Relaxed surfaces of Fe5SiB2 (I4/mcm)

Miller indices refer to the conventional cell with roughly a = 5.5 Å, c = 10.1 Å. A slab's termination, or an adsorbate's site, needn't be the most stable one. Unless it was free, the lattice is the bulk crystal's, which may come from another functional.

A (001) slab (24 B, 60 Fe and 12 Si atoms, net moment 97.4 μB), relaxed in PBEsol:
96
Lattice="7.6937 0 0 0 7.6937 0 0 0 29.286" pbc="T T F"
Si 0 0 7.114
Si 3.847 0 7.114
Fe 1.923 0.592 8.25
Fe 4.43 1.914 8.281
Fe 7.111 1.914 8.281
Fe 1.923 3.265 8.262
Fe 5.77 4.428 8.262
Fe 0.583 5.78 8.281
Fe 3.264 5.78 8.281
Fe 5.77 7.102 8.25
Fe 0 0 9.609
Fe 3.847 0 9.609
B 5.77 0.997 9.568
B 1.001 1.935 9.57
B 2.846 1.935 9.57
B 5.77 2.847 9.573
Fe 0 3.847 9.566
Fe 3.847 3.847 9.566
B 1.923 4.846 9.573
B 4.848 5.759 9.57
B 6.693 5.759 9.57
B 1.923 6.696 9.568
Fe 1.923 0.653 10.975
Fe 4.501 1.927 10.994
Fe 7.04 1.927 10.994
Fe 1.923 3.193 11.001
Fe 5.77 4.5 11.001
Fe 0.654 5.766 10.994
Fe 3.193 5.766 10.994
Fe 5.77 7.04 10.975
Si 0 0 12.123
Si 3.847 0 12.123
Si 0 3.847 12.119
Si 3.847 3.847 12.119
Fe 5.77 0.649 13.26
Fe 0.641 1.925 13.265
Fe 3.205 1.925 13.265
Fe 5.77 3.21 13.269
Fe 1.923 4.483 13.269
Fe 4.488 5.769 13.265
Fe 7.052 5.769 13.265
Fe 1.923 7.045 13.26
Fe 0 0 14.64
Fe 3.847 0 14.64
B 1.923 0.984 14.64
B 4.831 1.923 14.643
B 6.71 1.923 14.643
B 1.923 2.863 14.646
Fe 0 3.847 14.646
Fe 3.847 3.847 14.646
B 5.77 4.831 14.646
B 0.984 5.77 14.643
B 2.863 5.77 14.643
B 5.77 6.71 14.64
Fe 5.77 0.636 16.017
Fe 0.641 1.922 16.021
Fe 3.205 1.922 16.021
Fe 5.77 3.198 16.026
Fe 1.923 4.496 16.026
Fe 4.488 5.772 16.021
Fe 7.052 5.772 16.021
Fe 1.923 7.057 16.017
Si 0 0 17.167
Si 3.847 0 17.167
Si 0 3.847 17.163
Si 3.847 3.847 17.163
Fe 1.923 0.653 18.285
Fe 4.501 1.92 18.292
Fe 7.04 1.92 18.292
Fe 1.923 3.193 18.311
Fe 5.77 4.5 18.311
Fe 0.654 5.774 18.292
Fe 3.193 5.774 18.292
Fe 5.77 7.04 18.285
Fe 0 0 19.72
Fe 3.847 0 19.72
B 5.77 0.999 19.712
B 1.001 1.912 19.716
B 2.846 1.912 19.716
B 5.77 2.85 19.718
Fe 0 3.847 19.677
Fe 3.847 3.847 19.677
B 1.923 4.844 19.718
B 4.848 5.781 19.716
B 6.693 5.781 19.716
B 1.923 6.694 19.712
Fe 1.923 0.582 21.024
Fe 4.43 1.933 21.005
Fe 7.111 1.933 21.005
Fe 1.923 3.255 21.036
Fe 5.77 4.438 21.036
Fe 0.583 5.761 21.005
Fe 3.264 5.761 21.005
Fe 5.77 7.112 21.024
Si 0 3.847 22.171
Si 3.847 3.847 22.171

A (001) slab (12 B, 30 Fe and 6 Si atoms, net moment 47.5 μB), relaxed in PBEsol with the first 16 atoms held:
48
Lattice="5.4402 0 0 0 5.4402 0 0 0 28.1422" pbc="T T F"
Si 0 0 12.119
Si 2.72 2.72 12.119
Fe 1.813 0.907 13.262
Fe 4.533 1.813 13.262
Fe 0.907 3.627 13.262
Fe 3.627 4.533 13.262
Fe 0 0 14.643
B 3.384 0.664 14.643
B 0.664 2.056 14.643
Fe 2.72 2.72 14.643
B 4.777 3.384 14.643
B 2.056 4.777 14.643
Fe 1.813 0.907 16.024
Fe 4.533 1.813 16.024
Fe 0.907 3.627 16.024
Fe 3.627 4.533 16.024
Si 0 0 7.125
Si 2.72 2.72 7.125
Fe 3.693 0.973 8.263
Fe 0.973 1.747 8.263
Fe 4.467 3.693 8.263
Fe 1.747 4.467 8.263
Fe 0 0 9.633
B 2.073 0.647 9.561
B 4.793 2.073 9.561
Fe 2.72 2.72 9.633
B 0.647 3.368 9.561
B 3.368 4.793 9.561
Fe 3.616 0.896 10.983
Fe 0.896 1.825 10.983
Fe 4.545 3.616 10.983
Fe 1.825 4.545 10.983
Si 0 0 17.177
Si 2.72 2.72 17.177
Fe 3.619 0.899 18.298
Fe 0.899 1.821 18.298
Fe 4.541 3.619 18.298
Fe 1.821 4.541 18.298
B 2.059 0.661 19.719
B 4.779 2.059 19.719
B 0.661 3.381 19.719
B 3.381 4.779 19.719
Fe 0 0 19.756
Fe 2.72 2.72 19.756
Fe 3.648 0.928 21.014
Fe 0.928 1.792 21.014
Fe 4.512 3.648 21.014
Fe 1.792 4.512 21.014

A (112) slab (16 B, 40 Fe and 8 Si atoms, net moment 65.8 μB), relaxed in PBEsol with the first 25 atoms held:
64
Lattice="6.3472 0 0 0 7.6937 0 0 0 26.052" pbc="T T F"
Fe 1.752 4.487 10.823
Fe 1.752 7.053 10.823
B 3.419 5.77 10.913
Fe 4.726 1.923 11.476
Si 6.024 0 11.66
B 2.85 0.985 11.66
B 2.85 2.862 11.66
Si 6.024 3.847 11.66
Fe 0.974 1.923 11.844
B 2.281 5.77 12.406
Fe 3.948 4.487 12.496
Fe 3.948 7.053 12.496
Fe 0.198 5.77 12.862
Fe 1.684 0 13.19
Fe 1.684 3.847 13.19
Fe 3.171 1.923 13.517
Fe 5.768 0.64 13.883
Fe 5.768 3.206 13.883
B 1.087 1.923 13.973
Fe 2.394 5.77 14.536
Si 3.692 0 14.72
Si 3.692 3.847 14.72
B 0.519 4.832 14.72
B 0.519 6.709 14.72
Fe 4.99 5.77 14.903
Fe 0.005 3.886 7.162
Fe 0.005 7.655 7.162
Fe 1.443 1.923 7.592
B 5.749 1.923 7.7
Fe 4.142 0.656 7.906
Fe 4.142 3.191 7.906
Si 2.048 3.984 8.377
Si 2.048 7.556 8.377
B 5.142 4.881 8.529
B 5.142 6.659 8.529
Fe 0.656 5.77 8.646
Fe 3.349 5.77 8.9
Fe 6.343 0.643 9.446
B 4.654 1.923 9.378
Fe 6.343 3.204 9.446
Fe 2.479 1.923 9.772
Fe 4.014 0.023 10.141
Fe 4.014 3.823 10.141
Fe 5.482 5.77 10.495
B 6.329 1.923 15.457
Fe 1.611 0.611 15.577
Fe 1.611 3.236 15.577
Fe 4.269 1.923 15.838
Fe 5.699 3.882 16.23
Fe 5.699 7.659 16.23
Fe 0.898 5.77 16.617
B 5.036 5.77 16.969
Fe 3.387 4.371 17.09
Fe 3.387 7.169 17.09
Fe 0.016 1.923 17.478
Fe 2.703 1.923 17.579
B 4.556 1.046 17.793
B 4.556 2.8 17.793
Si 1.324 0.139 17.965
Si 1.324 3.708 17.965
B 4.006 5.77 18.44
Fe 5.571 4.475 18.45
Fe 5.571 7.065 18.45
Fe 1.985 5.77 18.71

A (102) slab (24 B, 60 Fe and 12 Si atoms, net moment 99.8 μB), relaxed in PBEsol:
96
Lattice="5.4402 0 0 0 14.8439 0 0 0 24.2945" pbc="T T F"
B 3.465 0.467 7.129
B 1.975 7.889 7.129
Si 2.604 3.758 7.344
Fe 1.74 5.879 7.317
Si 2.836 11.18 7.344
Fe 3.701 13.301 7.317
Fe 4.388 2.261 7.402
Fe 1.053 9.683 7.402
Fe 0.046 0.063 7.532
Fe 5.394 7.485 7.532
B 3.361 6.982 7.715
B 2.079 14.404 7.715
Fe 4.434 5.212 7.793
Fe 1.006 12.634 7.793
Fe 2.002 1.611 8.021
Fe 3.438 9.033 8.021
B 0.595 5.909 8.91
B 4.845 13.331 8.91
Fe 0.921 3.837 8.98
Fe 4.519 11.259 8.98
Fe 3.668 0.281 9.225
Fe 1.773 7.703 9.225
Si 0.06 1.738 9.332
Si 5.38 9.16 9.332
Fe 2.705 5.434 9.382
Fe 2.735 12.856 9.382
Fe 3.619 3.176 9.552
Fe 1.821 10.598 9.552
B 4.763 4.946 9.812
Fe 4.493 7.058 9.754
B 0.677 12.368 9.812
Fe 0.947 14.479 9.754
Fe 1.843 1.833 10.832
B 2.05 3.923 10.768
Fe 3.598 9.255 10.832
B 3.39 11.345 10.768
Fe 0.882 5.721 10.986
Fe 4.559 13.143 10.986
Fe 0.006 3.426 11.206
Fe 5.434 10.848 11.206
Si 2.713 7.141 11.252
Si 2.728 14.563 11.252
Fe 4.548 1.177 11.433
Fe 0.892 8.599 11.433
Fe 3.629 5.035 11.612
Fe 1.812 12.457 11.612
B 3.398 2.953 11.666
B 2.042 10.374 11.666
B 0.678 1.922 12.629
B 4.762 9.344 12.629
Fe 4.532 7.261 12.682
Fe 0.909 14.683 12.682
Fe 1.828 3.697 12.862
Fe 3.612 11.119 12.862
Si 0.007 5.155 13.042
Si 5.433 12.577 13.042
Fe 2.726 1.449 13.089
Fe 2.714 8.871 13.089
Fe 1.839 6.576 13.308
Fe 3.602 13.998 13.308
B 4.77 0.952 13.527
Fe 4.563 3.041 13.463
B 0.67 8.374 13.527
Fe 0.878 10.463 13.463
Fe 3.667 5.239 14.541
B 3.397 7.35 14.482
Fe 1.773 12.661 14.541
B 2.043 14.772 14.482
Fe 0.899 1.699 14.742
Fe 4.541 9.121 14.742
Fe 0.015 6.862 14.913
Fe 5.425 14.284 14.913
Si 2.78 3.137 14.963
Si 2.66 10.559 14.963
Fe 0.947 4.593 15.07
Fe 4.493 12.015 15.07
Fe 3.641 1.038 15.315
Fe 1.799 8.46 15.315
B 2.125 6.388 15.384
B 3.315 13.81 15.384
Fe 4.722 3.264 16.273
Fe 0.718 10.686 16.273
Fe 3.727 7.085 16.502
Fe 1.714 14.507 16.502
B 4.799 5.314 16.58
B 0.641 12.736 16.58
Fe 2.766 4.812 16.763
Fe 2.674 12.234 16.763
Fe 1.667 2.614 16.892
Fe 3.773 10.036 16.892
Si 5.324 1.117 16.951
Fe 0.98 6.417 16.977
Si 0.116 8.539 16.951
Fe 4.46 13.839 16.977
B 0.745 4.408 17.165
B 4.695 11.829 17.165

A (213) slab (24 B, 60 Fe and 12 Si atoms, net moment 98.2 μB), relaxed in PBEsol with the first 35 atoms held:
96
Lattice="6.3472 0 0 2.3314 11.9393 0 0 0 25.4906" pbc="T T F"
Si 2.008 7.045 10.521
Fe 4.083 10.358 10.534
Fe 4.016 2.934 11.014
Fe 6.28 7.449 11.493
Si 8.355 10.763 11.506
B 4.613 8.712 11.735
Fe 4.726 0.73 11.822
Fe 1.752 3.376 11.848
Fe 5.502 4.709 11.823
B 5.181 11.715 11.759
Fe 4.016 6.653 11.999
Fe 0.974 0.636 12.177
B 2.85 1.59 12.24
Fe 2.53 8.596 12.176
Fe 6.28 9.929 12.151
B 3.419 4.593 12.264
Si 6.024 2.542 12.492
Fe 1.752 5.856 12.505
Fe 4.016 10.371 12.985
Fe 3.948 2.947 13.465
Si 6.024 6.26 13.478
B 2.281 4.21 13.707
B 2.85 7.212 13.731
Fe 3.171 0.207 13.795
Fe 4.726 8.167 13.793
Fe 8.099 10.812 13.819
Fe 1.684 2.15 13.971
Fe 6.545 4.093 14.148
Fe 3.948 5.427 14.123
Fe 7.322 8.073 14.149
B 1.087 0.09 14.235
B 2.85 9.027 14.212
Fe 5.768 1.353 14.477
Si 6.024 9.979 14.464
Fe 1.684 5.868 14.957
Fe 2.337 11.912 7.153
Si 4.388 7.839 7.544
Fe 2.415 4.699 7.787
B 6.969 5.748 7.867
B 7.509 8.776 7.913
Fe 4.148 0.405 8.037
Fe 1.461 1.769 7.993
Fe 6.397 3.77 8.055
Fe 3.006 9.613 8.13
B 7.473 10.513 8.14
B 5.736 1.729 8.169
Fe 2.275 7.043 8.24
Fe 4.791 5.654 8.269
Si 4.368 11.48 8.291
Fe 5.659 9.601 8.382
Fe 4.118 2.982 8.567
Fe 6.359 7.385 8.906
Fe 6.342 0.018 9.517
Si 2.017 3.313 9.549
B 4.635 1.304 9.752
B 5.189 4.275 9.783
Fe 7.048 5.225 9.917
Fe 4.114 7.862 9.89
Fe 7.801 9.202 9.916
Fe 6.369 11.166 10.043
Fe 2.523 1.112 10.173
Fe 6.288 2.489 10.168
Fe 3.303 5.132 10.233
B 5.182 6.098 10.262
B 5.744 9.074 10.308
Si 3.688 1.757 15.449
Fe 3.952 10.346 15.468
B 6.862 2.704 15.709
Fe 2.394 3.669 15.738
B 2.299 11.658 15.656
Fe 5.761 6.302 15.778
Fe 3.178 7.681 15.801
Fe 8.011 9.561 15.922
Fe 4.997 3.582 16.047
Fe 6.597 11.545 16.034
Fe 1.579 0.94 16.082
B 6.857 4.531 16.18
B 7.389 7.516 16.211
Si 3.685 5.484 16.426
Fe 5.714 8.837 16.688
Fe 5.68 1.43 17.065
Fe 1.582 5.825 17.39
Fe 2.366 11.16 17.583
Fe 3.421 1.764 17.732
Fe 0.901 3.165 17.698
B 6.313 7.075 17.679
Si 3.654 9.286 17.66
B 6.886 10.239 17.727
Fe 5.011 11.18 17.787
Fe 5.648 5.054 17.91
Fe 4.248 7.068 17.938
Fe 7.893 8.411 17.942
B 4.539 0.017 18.046
B 5.081 3.069 18.1
Fe 3.281 4.1 18.188
Si 1.294 0.986 18.428

A (110) slab (12 B, 30 Fe and 6 Si atoms, net moment 51.7 μB), relaxed in PBEsol with the first 19 atoms held:
48
Lattice="6.3472 0 0 -1.6843 6.1196 0 0 0 25.3361" pbc="T T F"
B 3.497 4.59 10.572
Fe 2.264 0.693 10.917
Fe 0.068 2.367 10.917
Fe 0 0 11.557
Si 4.339 1.53 11.557
Fe 2.331 3.06 11.557
Si 0.324 4.59 11.557
Fe 4.595 3.753 12.198
Fe 2.399 5.426 12.198
B 1.166 1.53 12.542
Fe 5.637 1.346 13.481
Fe 3.041 1.714 13.481
Fe 0.845 3.387 13.481
B 2.928 3.843 13.481
B 4.066 5.336 13.481
Fe -0.198 5.792 13.481
B 1.166 1.53 14.419
Fe 4.595 3.753 14.764
Fe 2.399 5.426 14.764
Fe 4.523 3.808 7.293
Fe 2.471 5.371 7.293
Si 4.339 1.53 7.431
Si 0.324 4.59 7.431
Fe 0.074 0.097 7.651
Fe 2.257 2.963 7.651
Fe 2.395 0.593 8.463
Fe -0.064 2.467 8.463
B 3.497 4.59 8.777
Fe 4.871 0.374 9.601
B 0.613 0.804 9.598
B 1.719 2.256 9.598
Fe 3.808 2.686 9.601
Fe 1.579 4.384 9.601
Fe -0.932 4.796 9.601
Fe 0.028 0.037 15.382
Si 4.339 1.53 15.43
Fe 2.303 3.023 15.382
Si 0.324 4.59 15.43
Fe 2.296 0.669 16.23
Fe 0.035 2.391 16.23
B 3.497 4.59 16.302
Fe 4.933 0.297 17.297
B 0.597 0.784 17.308
B 1.734 2.276 17.308
Fe 3.746 2.763 17.297
Fe 1.67 4.345 17.297
Fe -1.023 4.834 17.297
B 3.497 4.59 18.073

A (114) slab (20 B, 50 Fe and 10 Si atoms, net moment 82.8 μB), relaxed in PBEsol with the first 32 atoms held:
80
Lattice="7.6937 0 0 3.8468 9.2023 0 0 0 24.8904" pbc="T T F"
B 5.77 4.716 10.524
Fe 1.923 2.102 10.588
Fe 5.77 6.833 10.786
B 2.862 3.932 11.039
B 8.679 3.932 11.039
Fe 5.77 1.031 11.291
Fe 9.617 5.762 11.489
B 5.77 3.147 11.554
Fe 4.487 9.16 11.995
Fe 7.053 9.16 11.995
Fe 3.847 2.324 12.094
Fe 7.694 2.324 12.094
Si 3.847 6.925 12.094
Si 7.694 6.925 12.094
Fe 4.487 4.689 12.193
Fe 7.053 4.689 12.193
B 1.923 1.5 12.634
Fe 9.617 8.088 12.699
Fe 1.923 3.616 12.897
B 4.832 0.715 13.149
B 6.709 0.715 13.149
Fe 5.77 7.017 13.401
Fe 5.77 2.545 13.599
B 5.77 9.133 13.664
Fe 3.206 5.944 14.105
Fe 8.334 5.944 14.105
Si 3.847 3.708 14.204
Si 7.694 3.708 14.204
Fe 3.847 8.31 14.204
Fe 7.694 8.31 14.204
Fe 0.64 1.473 14.303
Fe 3.206 1.473 14.303
Fe 5.77 7.527 7.203
B 1.923 0.401 7.415
Si 3.95 4.115 7.796
Si 7.59 4.115 7.796
Fe 3.281 6.425 7.876
Fe 8.26 6.425 7.876
Fe 3.874 8.822 7.9
Fe 7.667 8.822 7.9
Fe 3.057 1.985 8.132
Fe 8.484 1.985 8.132
B 9.617 7.986 8.178
Fe 5.77 5.328 8.559
Fe 5.77 0.853 8.657
B 4.822 7.16 8.958
B 6.719 7.16 8.958
Fe 1.923 4.214 9.093
B 9.617 6.366 9.384
Fe 5.77 8.974 9.493
Fe 4.463 3.198 9.899
Fe 7.078 3.198 9.899
Si 3.878 0.95 9.983
Si 7.663 0.95 9.983
Fe 3.823 5.528 9.982
Fe 7.718 5.528 9.982
Fe 8.377 7.922 10.091
Fe 10.857 7.922 10.091
Fe 5.77 4.897 14.69
B 9.617 7.518 14.769
Fe 5.77 0.424 15.086
B 4.827 6.69 15.248
B 6.714 6.69 15.248
Fe 1.923 3.872 15.369
B 9.617 5.945 15.717
Fe 5.77 8.543 15.669
Fe 4.443 2.713 16.207
Fe 7.097 2.713 16.207
Si 3.835 0.456 16.438
Si 7.705 0.456 16.438
Fe 3.912 5.039 16.388
Fe 7.628 5.039 16.388
Fe 3.26 7.407 16.353
Fe 8.281 7.407 16.353
Fe 1.923 1.797 16.603
B 5.77 4.223 16.725
Fe 5.77 6.344 17.024
B 2.796 3.53 17.228
B 8.745 3.53 17.228
Fe 9.617 5.365 17.606

A (103) slab (16 B, 40 Fe and 8 Si atoms, net moment 66.9 μB), relaxed in PBEsol with the first 23 atoms held:
64
Lattice="5.4402 0 0 -2.7201 9.5959 0 0 0 25.5702" pbc="T T F"
Fe 3.627 5.267 10.849
B 0.664 2.435 10.978
Fe 0.907 4.497 11.326
Si 0 6.641 11.345
Fe 0.907 8.784 11.363
B 3.384 1.25 11.711
Fe -1.813 8.014 11.84
Fe 0 0.686 12.06
Fe 4.533 2.954 12.28
B 2.056 0.122 12.409
Fe 1.813 2.184 12.757
Si 2.72 4.327 12.776
Fe 1.813 6.471 12.795
B 2.056 8.533 13.142
Fe -0.907 5.701 13.271
Fe 0 7.969 13.491
Fe 3.627 0.641 13.711
B -2.056 7.404 13.84
Si 0 2.014 14.207
Fe 0.907 4.158 14.226
Fe -1.813 9.467 14.188
B 0.664 6.22 14.573
Fe 3.627 3.387 14.702
Fe -0.987 6.093 7.221
B -0.736 8.124 7.482
Fe 1.784 5.411 7.616
Fe 2.7 7.645 7.795
B 0.651 7.119 7.905
Fe 1.055 0.237 8.085
Si 2.825 1.72 8.315
Fe 3.668 3.842 8.579
Fe 0.743 9.088 8.553
B 3.351 5.878 8.877
Fe 0.974 3.061 8.987
Fe 0.02 5.313 9.17
B 2.065 4.737 9.544
Fe -0.926 7.581 9.492
Fe 4.524 1.508 9.923
Fe 1.811 6.821 9.919
Si 2.672 8.971 9.881
B -0.631 3.552 10.248
Fe 1.819 0.744 10.377
Fe 2.726 2.981 10.617
Fe 2.719 5.67 14.911
Fe 1.821 7.899 15.181
B -0.628 5.108 15.288
Fe 1.815 1.819 15.649
Fe -0.934 7.148 15.6
Si -0.045 9.265 15.675
B 2.074 3.914 16.023
Fe 4.507 1.07 16.066
Fe 0.03 3.316 16.33
Fe 0.989 5.6 16.587
B 3.348 2.79 16.694
Fe 3.697 4.838 16.943
Fe -1.99 9.132 16.989
Si 2.846 6.901 17.261
Fe 1.056 8.373 17.478
B 0.657 1.484 17.694
Fe 2.693 0.958 17.76
Fe 1.752 3.207 17.94
B 4.707 0.496 18.089
Fe 4.471 2.515 18.274
Si -0.044 4.637 18.438

A (211) slab (20 B, 50 Fe and 10 Si atoms, net moment 84.4 μB), relaxed in PBEsol with the first 28 atoms held:
80
Lattice="6.3472 0 0 -0.6471 9.9529 0 0 0 25.6778" pbc="T T F"
Fe 4.99 6.481 10.689
Fe 6.28 0.448 10.941
Fe 3.948 3.765 10.942
Si 6.024 2.746 11.209
Fe 0.839 8.025 11.336
B 0.519 5.949 11.484
B 5.103 8.445 11.512
Fe 1.684 4.157 11.801
B 2.85 2.366 12.118
B 3.966 9.822 12.089
Fe 2.53 0.29 12.265
Si 3.692 5.568 12.392
Fe 5.768 4.549 12.659
Fe 3.436 7.866 12.66
Fe 4.726 1.833 12.912
Fe 5.7 6.979 12.983
Fe 0.974 2.172 13.054
Fe 1.617 6.092 13.306
Fe 5.632 9.41 13.307
Si 1.361 8.39 13.574
Fe 3.171 3.716 13.701
B 2.85 1.64 13.849
B 1.087 4.136 13.877
Fe 3.369 9.801 14.166
B -0.05 5.513 14.454
B 4.534 8.01 14.483
Fe 4.214 5.934 14.631
Si 6.024 1.259 14.757
Fe 4.113 2.86 7.14
B 5.143 1.019 7.502
Si -0.264 4.339 7.492
B -0.067 8.505 7.502
Fe 4.359 8.995 7.657
Fe 1.666 3.028 8.03
Fe 5.841 6.597 8.053
Fe 0.723 0.514 8.168
Fe 1.724 5.582 8.188
Fe 3.28 0.914 8.331
Si 3.643 7.002 8.561
Fe 1.593 8.094 8.554
Fe 4.066 4.736 8.67
Fe 5.548 2.44 8.927
B 3.421 2.815 9.15
B 5.19 0.335 9.173
Fe 5.703 8.474 9.5
B 2.299 4.169 9.689
B 0.558 6.675 9.748
Fe 0.219 4.59 9.865
Si 1.376 9.869 10.016
Fe 1.757 2.214 10.312
Fe 3.432 8.798 10.268
Fe 2.434 6.142 10.484
Fe 4.021 1.329 10.618
Fe 1.758 0.25 15.023
Fe 5.747 3.546 14.955
Fe 1.674 2.659 15.345
Fe 0.103 7.472 15.327
Fe 2.619 7.814 15.476
Fe 3.94 1.778 15.651
Fe 1.62 5.152 15.7
Si 3.674 4.072 15.948
Fe 4.833 9.36 16.068
B 4.498 7.275 16.215
B 2.75 9.792 16.31
Fe 5.686 5.465 16.446
B 0.479 3.646 16.739
B 2.294 1.165 16.878
Fe 0.257 1.501 17.114
Fe 0.963 9.188 17.232
Fe 3.46 5.839 17.41
Si 1.423 6.945 17.436
Fe 2.362 3.068 17.599
Fe 3.339 8.352 17.748
Fe 4.986 3.48 17.761
Fe 4.187 1.046 17.865
Fe 5.562 7.329 17.907
Fe 0.691 4.937 18.291
B 0.497 2.992 18.394
Si 5.325 9.569 18.403
B 5.119 5.423 18.451

A (111) slab (24 B, 60 Fe and 12 Si atoms, net moment 101.7 μB), relaxed in PBEsol with the first 37 atoms held:
96
Lattice="7.6937 0 0 -3.8468 10.8053 0 0 0 25.0941" pbc="T T F"
Si 0 2.359 10.643
Si 3.847 2.359 10.643
B 5.77 5.068 10.622
B 1.923 10.455 10.665
Fe 1.923 1.062 10.834
Fe 0.64 8.83 11.05
Fe 3.206 8.83 11.05
Fe 1.923 6.236 11.435
Fe 0 4.718 11.542
Fe 3.847 4.718 11.542
B -2.862 10.121 11.542
B -0.985 10.121 11.542
Fe 5.77 3.2 11.649
Fe 4.487 0.605 12.033
Fe 7.053 0.605 12.033
Fe -1.923 8.374 12.249
Si 0 7.077 12.441
Si 3.847 7.077 12.441
B 1.923 9.786 12.419
B 1.923 4.367 12.462
Fe -1.923 5.78 12.632
Fe 0.64 2.743 12.848
Fe 3.206 2.743 12.848
Fe 1.923 0.149 13.232
B -0.985 4.033 13.339
B 4.832 4.033 13.339
Fe 0 9.436 13.339
Fe 3.847 9.436 13.339
Fe 1.923 7.918 13.446
Fe 0.64 5.323 13.831
Fe 3.206 5.323 13.831
Fe 5.77 2.286 14.047
Si 0 0.989 14.238
Si 3.847 0.989 14.238
B 1.923 3.699 14.216
B -1.923 9.085 14.26
Fe 1.923 10.498 14.429
B 1.923 1.064 7.261
Fe -3.234 10.413 7.588
Fe -0.613 10.413 7.588
B 4.848 0.718 8.024
B 6.693 0.718 8.024
Fe 0.058 6.077 7.983
Fe 3.789 6.077 7.983
Fe -1.923 7.588 8.049
Fe 1.923 4.24 8.182
Fe 0.62 2.035 8.445
Fe 3.227 2.035 8.445
Si 0.122 8.447 8.593
Si 3.725 8.447 8.593
B -1.923 5.673 8.736
Fe 1.923 9.857 8.72
B 1.923 0.404 8.921
Fe 1.923 7.164 9.196
Fe -0.617 4.134 9.252
Fe 4.464 4.134 9.252
Fe 5.77 1.6 9.567
B 0.994 5.381 9.726
B 2.853 5.381 9.726
Fe 0.01 0 9.792
Fe 3.837 0 9.792
Fe -1.923 9.236 9.827
Fe -0.639 6.725 10.204
Fe 4.486 6.725 10.204
Fe 1.923 3.653 10.481
Fe -0.608 7.421 14.665
Fe 4.455 7.421 14.665
Fe -0.018 3.344 15.113
Fe 3.865 3.344 15.113
Fe 5.77 4.925 15.066
Fe 1.923 1.819 15.176
B 0.998 8.753 15.156
B 2.849 8.753 15.156
Fe -3.228 10.038 15.62
Fe -0.619 10.038 15.62
Fe 1.923 6.969 15.659
B 5.77 2.93 15.975
B -1.923 8.383 15.97
Fe 1.923 4.313 16.142
Si 0.118 5.727 16.295
Si 3.729 5.727 16.295
Fe 4.397 1.339 16.575
Fe 7.144 1.339 16.575
Fe 1.923 9.8 16.735
Fe -1.923 6.581 16.912
B 1.047 2.639 16.952
B 2.8 2.639 16.952
Fe 0.102 8.067 16.962
Fe 3.745 8.067 16.962
Fe 1.923 0.761 17.33
Fe -0.623 3.787 17.297
Fe 4.469 3.787 17.297
B 5.77 2.33 17.645
Fe -1.923 9.118 17.79
Si 0.023 10.308 17.931
Si 3.824 10.308 17.931

A (105) slab (24 B, 60 Fe and 12 Si atoms, net moment 99.2 μB), relaxed in PBEsol with the first 37 atoms held:
96
Lattice="5.4402 0 0 -2.7201 14.5074 0 0 0 26.5098" pbc="T T F"
B -0.664 12.299 11.119
Fe -0.907 8.191 11.172
Si 0 4.392 11.362
Fe 4.533 0.594 11.552
B 2.056 10.993 11.604
Fe 0.907 6.49 11.803
Fe 0 10.371 11.835
Fe -0.907 14.252 11.867
Fe 3.627 5.641 12.118
B 3.384 9.749 12.066
Si 2.72 1.842 12.308
Fe 0.907 12.551 12.498
B 0.664 8.443 12.551
Fe 1.813 3.94 12.75
Fe 2.72 7.821 12.782
Fe -1.813 11.702 12.814
B -0.664 7.199 13.013
Fe 4.533 3.091 13.065
Si 2.72 13.8 13.255
Fe 1.813 10.001 13.445
B 2.056 5.893 13.497
Fe 0.907 1.39 13.696
Fe 0 5.271 13.728
Fe -0.907 9.152 13.76
Fe 3.627 0.541 14.012
B 3.384 4.649 13.959
Si 0 11.25 14.202
B 0.664 3.343 14.444
Fe 0.907 7.451 14.392
Fe -0.907 13.347 14.643
Fe 2.72 2.721 14.675
Fe 3.627 6.602 14.707
B 4.777 2.099 14.906
Fe 1.813 12.498 14.958
Si 2.72 8.699 15.148
Fe 1.813 4.901 15.338
B 2.056 0.793 15.39
Fe 4.443 4.697 7.229
Fe 1.766 3.94 7.495
B -0.749 6.632 7.882
Fe 3.641 2.208 8.1
B 0.64 5.562 8.098
Fe 2.687 6.103 8.094
Fe 0.927 1.394 8.378
Si 2.662 11.988 8.579
B 3.339 4.136 8.801
Fe 3.759 8.202 8.811
Fe -0.004 3.514 8.978
Fe 1.785 14.11 9.025
Fe 0.728 7.364 9.127
B 2.047 2.889 9.242
Si 0.105 9.601 9.312
Fe -0.964 13.321 9.298
B 4.77 1.569 9.683
Fe -0.934 5.684 9.736
Fe 2.711 0.952 9.892
Fe 1.798 4.859 10.004
Fe 0.944 11.582 10.004
B 0.65 0.343 10.137
Fe -1.747 10.746 10.231
Si 2.667 6.972 10.388
Fe 3.607 3.162 10.636
B 0.639 13.531 10.628
Fe 1.783 9.043 10.872
Fe 2.733 12.926 10.888
Fe 0.879 2.279 10.956
Fe 0.013 0.17 15.596
Fe 4.503 4.05 15.637
Fe -1.843 10.803 15.562
Fe 0.893 9.926 15.88
B 0.64 14.08 15.874
Si -0.055 6.117 16.122
Fe 0.971 2.339 16.278
B -2.079 12.741 16.373
Fe 3.684 1.52 16.503
Fe -0.917 8.231 16.505
Fe -0.013 12.111 16.554
Fe 1.786 7.399 16.77
B 2.062 11.515 16.826
Si 2.822 3.491 17.193
Fe -0.98 14.239 17.212
B -0.67 10.192 17.271
Fe 3.448 5.728 17.387
Fe 2.716 9.556 17.528
Fe 1.761 13.489 17.466
Fe 1.04 4.892 17.704
B 0.618 8.955 17.716
Si -0.036 1.049 17.925
Fe -1.772 11.683 18.149
Fe -0.03 6.99 18.418
B 3.361 7.528 18.417
Fe 0.927 10.901 18.406
B 1.972 6.46 18.631
Si 0.029 12.996 18.877
Fe -0.958 9.152 19.025
Fe 1.725 8.397 19.284
